Relaxed structures from a DFT study of interstitial H near the interface of orthorhombic Hf0.5Zr0.5O2(100) on amorphous Al2O3

They can include metastable forms and reference structures, such as a clean host or a free molecule. Learned potentials proposed many of the starting structures, and made any amorphous part.

A periodic cell (Al108HHf50O362Zr50, net moment 1 μB), relaxed in HSE06:
571
Lattice="11.3553 11.343 0 -11.2586 11.343 0 0 0 24.4208" pbc="T T T"
O -7.691 8.179 0.117
O 3.629 8.181 0.114
O 7.598 8.601 0.081
O -3.774 8.682 0.108
O -6.823 10.78 0.095
O 4.48 10.79 0.103
O -5.054 12.94 0.098
O 6.256 12.964 0.097
O -4.146 15.304 0.057
O 7.162 15.335 0.062
O 1.394 3.397 0.18
O -2.669 6.116 0.178
O 1.446 14.734 0.166
O -6.557 15.834 0.23
O 4.749 15.843 0.226
O -2.615 17.42 0.178
O -1.232 10.08 0.392
O -1.173 21.404 0.396
O -0.164 6.465 0.52
O -9.5 10.992 0.514
O 1.801 10.991 0.529
O -2.285 13.52 0.483
O 9.007 13.534 0.468
O -0.114 17.797 0.509
Zr -4.894 11.112 0.946
Zr 6.378 11.157 0.999
Zr 4.15 6.386 1.053
Zr -9.344 12.981 1.138
Zr 1.965 12.981 1.134
Zr 4.196 17.735 1.056
Zr -2.435 4.26 1.154
Zr -0.205 8.321 1.228
Zr -2.385 15.577 1.151
Zr -0.149 19.643 1.232
Hf 1.081 5.07 1.422
Hf 1.132 16.404 1.415
Hf -3.751 7.219 1.506
Hf -8.059 9.738 1.461
Hf 3.242 9.735 1.459
Hf 9.909 11.962 1.549
Hf -5.718 14.388 1.465
Hf 5.584 14.408 1.466
Hf -3.692 18.536 1.508
Hf -1.387 11.963 1.553
O -7.48 13.173 1.809
O 3.831 13.177 1.805
O -3.151 10.964 1.964
O 8.15 10.962 1.966
O -0.656 4.053 2.076
O 1.538 8.61 2.074
O -0.603 15.393 2.076
O 1.587 19.961 2.074
O -5.377 6.188 2.236
O 5.929 6.176 2.234
O -1.854 7.931 2.421
O -1.804 19.265 2.424
O 0.41 1.149 2.485
O 2.801 5.65 2.522
O -6.221 10.222 2.465
O 5.077 10.232 2.475
O 0.466 12.493 2.491
O 2.847 16.995 2.52
O -3.952 14.756 2.563
O 7.354 14.766 2.564
O -7.451 8.01 2.735
O 3.858 8.011 2.734
O -5.205 12.565 2.709
O 6.098 12.576 2.716
O 1.625 3.409 2.795
O -2.938 5.678 2.8
O 1.678 14.752 2.79
O -2.888 17.006 2.801
O -0.751 10.298 2.874
O -0.715 21.651 2.878
O 0.385 6.416 3.1
O -4.205 8.555 3.101
O 7.096 8.553 3.087
O -8.661 10.962 3.111
O 2.647 10.959 3.118
O 0.432 17.769 3.087
O -1.86 13.129 3.207
O 9.441 13.133 3.198
O -6.376 15.296 3.217
O 4.93 15.307 3.218
Zr -2.51 9.659 3.708
Zr 8.789 9.658 3.705
Zr -6.911 11.983 3.726
Zr 4.388 11.984 3.739
Zr -0.158 2.896 3.779
Zr 2.115 7.433 3.788
Zr -0.106 14.238 3.78
Zr 2.162 18.778 3.787
Zr -4.712 5.137 3.865
Zr -4.667 16.472 3.864
Hf 3.076 4.089 4.117
Hf -1.417 6.374 4.079
Hf -5.976 8.655 4.089
Hf 5.331 8.652 4.089
Hf -10.505 10.901 4.1
Hf 0.805 10.901 4.104
Hf -3.696 13.188 4.077
Hf 7.613 13.196 4.083
Hf 3.123 15.437 4.118
Hf -1.369 17.715 4.076
O -3.568 11.122 4.634
O 7.738 11.127 4.632
O -8.062 13.373 4.635
O 3.242 13.377 4.635
O -1.284 4.346 4.67
O -5.847 6.624 4.708
O 5.461 6.623 4.705
O 0.962 8.867 4.655
O -1.231 15.688 4.669
O 1.008 20.212 4.651
O 0.156 1.288 5.122
O 2.422 5.832 5.123
O -2.081 8.107 5.089
O -6.608 10.396 5.116
O 4.699 10.395 5.12
O 0.207 12.632 5.126
O 2.469 17.178 5.122
O -2.034 19.449 5.086
O -4.312 14.88 5.182
O 6.993 14.886 5.186
O 1.325 3.55 5.415
O -3.2 5.835 5.384
O -7.74 8.128 5.384
O 3.568 8.127 5.383
O -0.916 10.373 5.447
O -5.44 12.642 5.379
O 5.865 12.645 5.38
O 1.374 14.895 5.413
O -3.151 17.175 5.381
O -0.867 21.716 5.45
O -0.167 6.581 5.811
O -4.669 8.867 5.799
O 6.643 8.869 5.792
O -9.203 11.099 5.828
O 2.107 11.101 5.83
O -2.402 13.38 5.823
O 8.905 13.383 5.822
O -6.899 15.651 5.84
O 4.405 15.651 5.842
O -0.116 17.925 5.805
Zr -2.553 4.09 6.416
Zr 4.234 6.367 6.409
Zr -0.292 8.634 6.407
Zr -4.791 10.903 6.393
Zr 6.516 10.904 6.393
Zr -9.3 13.131 6.408
Zr 2.004 13.134 6.411
Zr -2.504 15.429 6.412
Zr 4.283 17.712 6.41
Zr -0.243 19.978 6.405
Hf 0.968 5.148 6.727
Hf -3.538 7.426 6.716
Hf -8.044 9.702 6.744
Hf 3.263 9.701 6.744
Hf -1.275 11.962 6.727
Hf 10.032 11.962 6.727
Hf -5.76 14.22 6.747
Hf 5.547 14.223 6.75
Hf 1.016 16.492 6.726
Hf -3.488 18.768 6.711
O -0.723 3.998 7.311
O -5.223 6.273 7.261
O 6.084 6.274 7.256
O 1.538 8.602 7.306
O -2.989 10.837 7.32
O 8.318 10.837 7.317
O -7.474 13.074 7.311
O 3.834 13.074 7.309
O -0.674 15.341 7.309
O 1.587 19.946 7.305
O 0.46 1.119 7.729
O 2.736 5.675 7.705
O 0.509 12.461 7.731
O 2.785 17.018 7.706
O -1.777 7.958 7.763
O -6.253 10.212 7.794
O 5.055 10.211 7.793
O -3.992 14.761 7.753
O 7.316 14.762 7.76
O -1.728 19.301 7.758
O -2.853 5.678 7.992
O -7.405 7.962 8.006
O 3.902 7.961 8.004
O -0.659 10.209 8.04
O -5.114 12.502 8.045
O 6.194 12.502 8.043
O -2.804 17.021 7.987
O -0.611 21.552 8.039
O 1.615 3.397 8.062
O 1.663 14.74 8.06
O 7.176 8.527 8.447
O 0.439 17.649 8.448
O 0.389 6.303 8.453
O -4.13 8.527 8.451
O -8.609 10.822 8.497
O 2.698 10.82 8.497
O -1.845 13.123 8.482
O 9.461 13.123 8.482
O -6.349 15.333 8.49
O 4.959 15.334 8.491
Zr -4.671 5.161 9.017
Zr 2.131 7.383 9.01
Zr -4.622 16.503 9.01
Zr 2.18 18.727 9.011
Zr -0.19 2.866 9.052
Zr -2.454 9.713 9.085
Zr 8.853 9.713 9.083
Zr -6.862 11.925 9.052
Zr 4.445 11.925 9.05
Zr -0.142 14.209 9.052
Hf -10.473 10.813 9.299
Hf 0.834 10.814 9.301
Hf 3.111 4 9.372
Hf -1.413 6.391 9.358
Hf -5.912 8.576 9.409
Hf 5.395 8.573 9.404
Hf -3.642 13.192 9.421
Hf 7.664 13.194 9.423
Hf 3.159 15.345 9.372
Hf -1.365 17.734 9.352
O -5.915 6.539 9.834
O 5.39 6.537 9.829
O 0.95 8.811 9.927
O 3.26 13.312 9.949
O 1.001 20.155 9.925
O -1.218 4.369 10.006
O -3.578 11.172 9.983
O 7.729 11.173 9.979
O -8.043 13.312 9.955
O -1.168 15.714 10.002
O 2.468 5.732 10.237
O 2.514 17.077 10.239
O 0.211 1.193 10.297
O 0.26 12.537 10.298
O -4.207 14.937 10.332
O 7.089 14.935 10.347
O -1.996 8.117 10.417
O -1.947 19.46 10.411
O -6.551 10.334 10.509
O 4.755 10.332 10.506
O -3.179 17.228 10.543
O -3.228 5.884 10.55
O -0.987 10.434 10.634
O 10.321 10.433 10.633
O 1.319 3.48 10.726
O -7.767 8.061 10.668
O 3.538 8.06 10.662
O -5.507 12.693 10.728
O 5.799 12.691 10.721
O 1.37 14.823 10.725
O -4.513 8.898 11.007
O 6.794 8.898 11.002
O -0.176 6.613 11.182
O -9.184 10.925 11.195
O 2.122 10.927 11.192
O -2.354 13.369 11.163
O 8.95 13.367 11.165
O -6.886 15.576 11.239
O 4.423 15.58 11.232
O -0.123 17.959 11.173
Zr -9.381 12.899 11.533
Zr 1.928 12.901 11.533
Zr 4.104 6.276 11.637
Zr 4.157 17.62 11.641
Zr -0.19 20.099 11.649
Zr -2.678 4.16 11.659
Zr -0.24 8.755 11.651
Zr -4.786 10.859 11.706
Zr 6.521 10.859 11.701
Zr -2.631 15.501 11.652
Hf 0.797 5.049 11.898
Hf 0.85 16.399 11.891
Hf -3.427 7.417 11.967
Hf -3.38 18.757 11.957
Hf -7.912 9.538 12.121
Hf 3.394 9.536 12.114
Hf -1.246 11.956 12.177
Hf 10.059 11.953 12.18
Hf -5.946 14.064 12.244
Hf 5.378 14.073 12.231
O -5.399 6.841 12.345
O 5.904 6.842 12.336
O -0.858 4.121 12.666
O 2.352 5.93 12.728
O -2.862 10.689 12.714
O 8.443 10.678 12.706
O -0.805 15.472 12.656
O 2.405 17.273 12.73
O 1.507 8.537 12.79
O -7.857 13.312 12.784
O 3.463 13.326 12.768
O 1.558 19.88 12.791
O 0.389 1.642 12.928
O 0.436 12.989 12.928
O -4.164 14.718 12.959
O 7.155 14.723 12.971
O -2.99 5.707 13.105
O -1.627 8.089 13.128
O -0.183 10.356 13.109
O -2.947 17.046 13.095
O -1.582 19.422 13.115
O -0.136 21.695 13.11
O -6.101 9.79 13.182
O 5.206 9.788 13.178
O -5.16 12.248 13.22
O 6.15 12.251 13.211
O -7.487 7.702 13.436
O 3.815 7.704 13.426
O 7.391 8.245 13.829
O -3.917 8.267 13.826
O -1.873 1.965 13.907
O 1.36 3.881 13.907
Al -5.674 7.804 13.894
Al 5.626 7.801 13.885
O -8.434 10.436 13.907
O 2.872 10.44 13.897
O -1.83 13.321 13.903
Al -0.292 14.329 13.945
O 1.414 15.219 13.914
Al -0.337 2.976 13.954
Al 2.109 7.161 14.049
Al 2.16 18.506 14.049
Al -2.632 9.512 14.082
Al 8.674 9.5 14.074
O 4.458 15.148 14.141
Al 2.868 2.894 14.21
Al 1.202 9.915 14.194
Al 2.936 14.25 14.195
O -6.86 15.125 14.158
Al 1.249 21.256 14.2
Al -3.343 14.068 14.359
Al 7.98 14.07 14.368
O 0.308 6.373 14.473
O 0.361 17.717 14.462
Al -1.128 7.363 14.739
Al -3.582 17.085 14.741
Al -1.085 18.693 14.727
Al -3.615 5.73 14.758
O -5.368 6.078 14.798
O 5.922 6.076 14.787
Al -4.862 11.668 14.848
Al 6.451 11.67 14.84
Al -7.096 9.943 15.02
Al 4.215 9.947 15.004
Al 4.468 5.17 15.205
Al 4.524 16.523 15.203
O 1.584 8.427 15.288
O 7.77 10.536 15.251
O -3.529 10.55 15.27
O 1.636 19.767 15.291
O -3.185 4.132 15.428
Al 0.959 4.963 15.408
O 2.754 5.817 15.353
O -1.269 9.062 15.398
O -3.169 15.482 15.409
Al 1.013 16.312 15.402
O 2.804 17.162 15.355
O -1.221 20.385 15.381
O -6.031 8.524 15.495
O 5.266 8.521 15.484
O -4.257 13.15 15.495
O 7.061 13.147 15.492
O -0.495 3.852 15.602
O -10.536 10.969 15.639
O 0.777 10.978 15.634
O 2.393 13.444 15.556
O -8.982 13.458 15.57
O -0.455 15.219 15.585
O -2.39 6.618 15.732
O -2.338 17.938 15.728
O -6.249 11.322 15.81
O 5.062 11.322 15.799
O -8.067 9.929 16.54
O 3.236 9.943 16.521
Al 1.712 12.239 16.511
Al -9.653 12.252 16.537
Al -0.289 9.969 16.586
Al -0.253 21.297 16.579
Al -1.922 3.947 16.692
Al -1.892 15.338 16.651
Al 2.211 8.645 16.948
Al 8.198 10.291 16.946
O 4.437 4.894 16.958
Al 6.11 8.141 16.992
Al -5.181 8.153 17.004
Al -3.094 10.307 16.964
O 4.489 16.251 16.956
Al 2.252 19.982 16.954
O 1.162 5.244 17.224
Al -3.929 13.335 17.189
Al 7.376 13.326 17.192
O 1.21 16.579 17.223
O -2.234 2.3 17.335
O -3.447 8.634 17.332
O 7.845 8.617 17.317
O -2.178 13.676 17.272
O -4.65 6.464 17.434
O -1.491 10.908 17.441
O 9.795 10.871 17.415
O -4.617 17.798 17.426
Al 2.916 5.669 17.481
Al -6.982 11.01 17.498
Al 4.342 11.001 17.488
Al 2.963 17.008 17.482
Al -2.74 6.883 17.662
O 7.319 11.622 17.727
Al -2.708 18.221 17.669
O 0.418 1.334 17.8
O 3.094 7.389 17.767
O 0.721 9.181 17.81
O -3.951 11.645 17.761
O 0.522 12.724 17.752
O 3.128 18.726 17.781
O 0.756 20.508 17.81
O -5.96 9.423 17.931
O 5.333 9.417 17.913
O -8.489 11.987 17.857
O 2.838 11.975 17.86
O -4.813 14.571 17.888
O 6.497 14.584 17.861
Al -5.326 16.202 17.912
Al 5.985 16.211 17.908
O -2.283 5.086 17.99
O -2.275 16.422 17.986
Al -1.145 12.55 18.194
O -0.978 7.176 18.258
Al 10.1 12.469 18.317
O -0.937 18.491 18.266
Al 0.209 5.875 18.59
Al 0.258 17.194 18.599
O 5.103 11.645 19.006
O -6.206 11.651 19.001
Al -9.632 12.435 19.188
Al 1.686 12.42 19.176
O 3.104 5.355 19.303
Al 0.047 8.355 19.31
O 3.143 16.684 19.304
Al 0.084 19.679 19.304
Al 6.932 11.456 19.445
O 1.217 7.018 19.479
Al -4.377 11.451 19.47
O 1.253 18.342 19.495
Al -6.316 9.218 19.613
Al 4.997 9.218 19.599
O -3.322 6.813 19.73
O -5.402 16.284 19.679
O 5.892 16.287 19.674
O -3.279 18.151 19.722
O -1.096 2.182 19.806
O 1.68 2.855 19.752
O -0.44 4.777 19.8
Al 3.055 7.25 19.759
O -8.092 9.199 19.847
O 3.223 9.204 19.84
O -1.078 13.439 19.768
O 1.718 14.177 19.75
O -0.414 16.063 19.769
Al 3.097 18.586 19.763
O -6.32 7.479 19.871
O 4.99 7.48 19.865
O 8.924 11.576 19.862
Al -2.253 5.166 19.965
O -10.777 11.189 20.013
O 0.524 11.182 19.986
Al -2.223 16.477 19.953
O -2.512 11.506 20.05
O -1.434 20.253 20.137
Al 3.054 3.892 20.249
O -1.471 8.91 20.151
Al 3.094 15.218 20.248
O -3.198 3.749 20.325
Al -5 6.461 20.344
Al 6.306 6.463 20.345
O 6.426 10.002 20.316
O 6.896 13.005 20.294
O -6.814 14.183 20.34
O 4.496 14.172 20.343
O -3.143 15.038 20.314
Al 0.103 3.245 20.433
O -4.911 10.023 20.363
Al -6.822 12.427 20.446
Al 4.475 12.416 20.444
O -4.467 12.977 20.364
Al 0.119 14.529 20.407
O -8.5 11.889 20.513
O 2.801 11.884 20.517
Al -4.989 14.725 20.48
Al 6.32 14.735 20.481
Al -2.676 13.309 20.638
Al 8.662 13.381 20.615
Al -1.069 10.602 20.671
Al 10.257 10.588 20.667
Al -9.254 10.241 20.754
Al 2.058 10.236 20.756
O 0.83 8.942 20.983
O 0.863 20.285 20.978
Al -2.351 19.04 21.141
Al -2.4 7.709 21.153
O -1.984 6.011 21.582
O -1.937 17.333 21.562
O 3.047 7.178 21.811
O 3.079 18.515 21.813
O 2.514 4.307 21.943
H 7.789 11.491 21.926
O 2.556 15.629 21.94
O -3.566 8.72 22.042
O 7.753 8.733 22.031
O -6.266 11.646 21.97
O 5.067 11.634 21.952
O 0.226 2.783 22.14
O -4.894 6.265 22.083
Al -4.996 10.304 22.114
Al 6.369 10.289 22.082
O 0.255 14.089 22.117
O -4.826 17.605 22.081
O -5.028 14.872 22.292
O 6.289 14.869 22.295
Al 0.27 8.124 22.419
O -8.526 10.096 22.423
O 2.8 10.094 22.422
O -1.017 10.572 22.423
O 10.261 10.565 22.421
O -2.531 13.406 22.406
O 8.789 13.433 22.393
O 0.52 17.684 22.446
Al 0.328 19.441 22.412
O 0.471 6.367 22.454
O -6.013 8.896 22.565
O 5.32 8.9 22.559
Al 2.131 5.916 22.652
Al 2.18 17.237 22.651
Al -7.715 8.553 22.808
Al 3.618 8.556 22.804
Al 1.801 2.993 22.93
O -1.441 7.998 22.913
Al 1.831 14.31 22.914
O -1.386 19.314 22.891
Al -4.715 7.788 23.117
Al 6.608 7.778 23.116
Al -7.624 11.485 23.11
Al 3.708 11.482 23.099
Al -1.243 6.012 23.304
Al -1.196 17.328 23.292
Al -1.115 2.482 23.422
Al 8.865 9.536 23.432
Al -2.466 9.586 23.415
O -3.89 10.869 23.402
O -8.529 12.948 23.4
O 2.779 12.933 23.387
Al -3.971 13.842 23.399
Al -1.081 13.805 23.419
Al 7.363 13.871 23.421
Al -5.2 16.329 23.414
Al 6.103 16.337 23.41
O 7.407 10.801 23.513
O -1.27 4.234 23.789
O 0.81 8.947 23.843
Al 0.237 10.681 23.829
O -1.214 15.555 23.78
O 0.854 20.277 23.834
Al 0.284 22.016 23.829
O -0.185 1.092 24.234
O -0.121 12.441 24.238
O -5.382 6.692 24.341
O 5.921 6.682 24.334
O 2.428 5.833 24.379
O 2.479 17.173 24.377
